Relaxed structures from a DFT study of the aqueous equilibrium [Ga(H2O)6]³⁺ + C2H6O2 ⇌ [Ga(C2H6O2)(H2O)4]³⁺ + 2 H2O; ligand, in any protonation state: ethylene glycol

They can include metastable forms and fragments. Learned potentials proposed many of the starting structures.

A dissolved species (2 C, 1 Ga, 16 H and 7 O atoms, charge +3, singlet), relaxed in B3LYP-D4 in a continuum of water:
26
pbc="F F F"
Ga 0.301 -0.989 0.178
O -0.944 0.084 -0.994
C -1.631 1.339 -0.718
C -0.715 2.538 -0.807
O 0.329 2.431 0.177
H -2.059 1.228 0.286
H -2.444 1.435 -1.449
H -1.32 3.439 -0.621
H -0.269 2.611 -1.813
O -0.007 0.207 1.757
O -1.227 -2.165 0.67
O 1.49 -2.114 1.319
O 1.78 0.218 -0.41
O 0.643 -2.153 -1.4
H -1.195 -2.587 1.547
H 0.061 1.168 1.535
H 1.952 -1.661 2.048
H 1.511 1.168 -0.287
H 0.406 -3.094 -1.32
H 0.74 3.298 0.321
H 2.629 0.095 0.051
H -0.836 0.078 2.249
H -2.118 -1.786 0.563
H -0.757 -0.01 -1.945
H 2.148 -2.666 0.861
H 1.532 -2.111 -1.798

A dissolved species (2 C, 1 Ga, 14 H and 6 O atoms, charge +3, singlet), relaxed in B3LYP-D4 in a continuum of water:
23
pbc="F F F"
Ga -0.088 -0.379 -0.478
O -1.268 0.59 0.845
C -0.606 1.753 1.422
C 0.848 1.402 1.656
O 1.292 0.768 0.424
H -0.713 2.555 0.681
H -1.11 2.028 2.355
H 0.971 0.69 2.484
H 1.449 2.304 1.83
O -1.662 -1.318 -1.23
O -0.392 1.1 -1.778
O 0.216 -1.857 0.834
O 1.242 -1.184 -1.706
H 1.433 -2.135 -1.612
H -1.507 -2.194 -1.63
H 0.382 1.636 -2.027
H 1.09 -1.89 1.263
H 0.009 -2.763 0.538
H -0.862 0.872 -2.6
H -1.626 0.009 1.541
H -2.445 -1.402 -0.655
H 1.152 -0.996 -2.658
H 2.195 0.411 0.497

A dissolved species (2 C, 1 Ga, 16 H and 7 O atoms, charge +3, singlet), relaxed in B3LYP-D4 in a continuum of water:
26
pbc="F F F"
Ga -0.669 -0.504 0.593
O 2.326 0.416 -0.773
C 1.727 1.272 -1.762
C 0.404 1.802 -1.255
O -0.558 0.742 -0.987
H 2.381 2.135 -1.963
H 1.583 0.708 -2.698
H 0.517 2.347 -0.311
H -0.041 2.468 -2.006
O 0.648 -1.681 -0.349
O -0.848 -1.718 2.166
O 0.851 0.4 1.524
O -2.148 -1.449 -0.352
O -1.954 0.758 1.437
H -0.057 -1.83 2.723
H -2.496 1.297 0.833
H 0.985 -2.436 0.166
H 0.654 1.246 1.963
H -1.972 -2.355 -0.661
H 3.268 0.294 -0.967
H 1.434 -1.146 -0.639
H -2.55 0.397 2.118
H -3.022 -1.455 0.078
H 1.634 0.545 0.935
H -1.213 -2.607 2.002
H -0.886 0.352 -1.816

A dissolved species (2 C, 1 Ga, 16 H and 7 O atoms, charge +3, singlet), relaxed in B3LYP-D4 in a continuum of water:
26
pbc="F F F"
Ga 0.354 -0.628 0.706
O -1.985 1.488 -1.235
C -0.954 1.638 -2.222
C 0.403 1.563 -1.566
O 0.705 0.227 -1.071
H -1.049 0.856 -2.994
H -1.044 2.624 -2.706
H 0.471 2.226 -0.696
H 1.182 1.828 -2.291
O 0.602 1.13 1.62
O 0.195 -2.376 -0.258
O -1.578 -0.354 0.516
O 0.138 -1.555 2.474
O 2.326 -0.906 0.887
H -0.691 -2.78 -0.281
H -2.068 -0.185 1.34
H -0.129 -0.995 3.226
H 1.34 1.211 2.249
H 2.852 -0.854 0.069
H -2.852 1.467 -1.671
H -0.181 1.534 2.034
H -1.831 0.364 -0.161
H 0.788 -0.407 -1.806
H -0.442 -2.338 2.485
H 0.826 -3.078 -0.021
H 2.62 -1.7 1.369

A dissolved species with 12 outer waters (2 C, 1 Ga, 40 H and 19 O atoms, charge +3, singlet), relaxed in B3LYP-D4 in a continuum of water:
62
pbc="F F F"
Ga 0.712 -0.066 0.311
O -2.057 2.07 -0.992
C -1.314 2.225 -2.207
C 0.167 2.065 -1.94
O 0.501 0.729 -1.522
H -1.651 1.477 -2.941
H -1.487 3.23 -2.628
H 0.503 2.751 -1.154
H 0.726 2.288 -2.86
O 1.036 1.739 1.067
O 0.457 -1.889 -0.482
O -1.278 0.096 0.566
O 0.912 -0.938 2.093
O 2.682 -0.203 -0.01
H -0.287 -2.047 -1.135
H -1.544 0.394 1.48
H 0.654 -0.439 2.917
H 1.565 1.8 1.913
H 2.955 -1.01 -0.513
H -3.003 1.836 -1.199
H 0.247 2.341 1.167
H -1.613 0.824 -0.045
H 0.448 0.095 -2.319
H 0.494 -1.843 2.149
H 1.289 -2.256 -0.891
H 3.262 -0.135 0.812
O -1.955 1.255 2.893
H -2.877 1.249 3.192
H -1.799 2.138 2.48
O 2.853 -2.481 -1.458
H 2.883 -2.4 -2.444
H 3.356 -3.275 -1.223
O -0.137 -3.378 1.925
H -1.067 -3.464 2.186
H -0.154 -3.248 0.959
O -3.434 -1.324 -0.637
H -2.751 -0.989 -0.018
H -3.971 -1.95 -0.127
O 2.362 1.805 3.364
H 1.644 1.405 3.911
H 2.583 2.658 3.768
O -4.479 1.09 -1.525
H -4.255 0.189 -1.191
H -5.205 1.4 -0.962
O 4.162 0.126 2.137
H 3.589 0.707 2.69
H 4.284 -0.683 2.656
O 0.271 -0.746 -3.611
H 1.088 -1.248 -3.829
H -0.384 -1.407 -3.302
O -1.149 3.272 1.272
H -1.576 3.043 0.411
H -1.079 4.238 1.308
O -1.488 -2.384 -2.223
H -2.299 -2.076 -1.746
H -1.611 -3.333 -2.382
O 0.212 0.441 4.27
H 0.036 -0.044 5.09
H -0.658 0.78 3.94
O 2.67 -2.088 -4.144
H 2.608 -2.876 -4.707
H 3.352 -1.535 -4.559

A dissolved species with 12 outer waters (2 C, 1 Ga, 38 H and 18 O atoms, charge +3, singlet), relaxed in B3LYP-D4 in a continuum of water:
59
pbc="F F F"
Ga -0.135 0.742 0.016
O -1.542 1.819 0.996
C -0.967 2.993 1.609
C 0.4 2.631 2.156
O 1.077 1.919 1.105
H -0.888 3.76 0.827
H -1.632 3.349 2.406
H 0.315 1.981 3.04
H 0.971 3.534 2.414
O -1.498 -0.225 -1.008
O -0.075 2.141 -1.376
O -0.113 -0.597 1.5
O 1.364 -0.253 -0.906
H 1.534 -1.148 -0.535
H -1.3 -1.159 -1.248
H 0.797 2.635 -1.458
H 0.79 -0.887 1.806
H -0.643 -1.43 1.351
H -0.352 1.875 -2.304
H -2.086 1.306 1.689
H -2.487 -0.126 -0.806
H 1.171 -0.421 -1.878
H 1.999 1.578 1.399
O 2.351 -1.454 2.127
H 2.447 -2.065 1.369
H 2.497 -1.988 2.923
O 2.242 3.4 -1.563
H 2.416 3.743 -2.453
H 2.908 2.685 -1.423
O -0.67 1.437 -3.849
H -0.281 0.532 -3.827
H -1.616 1.31 -4.021
O 1.842 -2.961 -0.282
H 1.549 -3.696 0.282
H 2.595 -3.311 -0.784
O -1.543 -2.81 1.049
H -1.349 -2.963 0.097
H -1.266 -3.615 1.512
O -0.647 -2.773 -1.632
H -0.953 -3.564 -2.103
H 0.258 -2.968 -1.301
O -4.023 0.029 -0.5
H -4.575 -0.301 -1.225
H -4.155 -0.605 0.247
O -3.915 -1.621 1.65
H -3.125 -2.182 1.453
H -4.589 -2.206 2.028
O -2.989 0.668 2.788
H -2.47 0.456 3.578
H -3.346 -0.197 2.465
O 3.79 1.197 -0.97
H 3.031 0.581 -1.056
H 4.485 0.851 -1.55
O 0.645 -0.918 -3.363
H 1.294 -1.302 -3.974
H 0.103 -1.666 -3.034
O 3.391 1.063 1.759
H 3.788 1.08 0.86
H 3.182 0.115 1.93
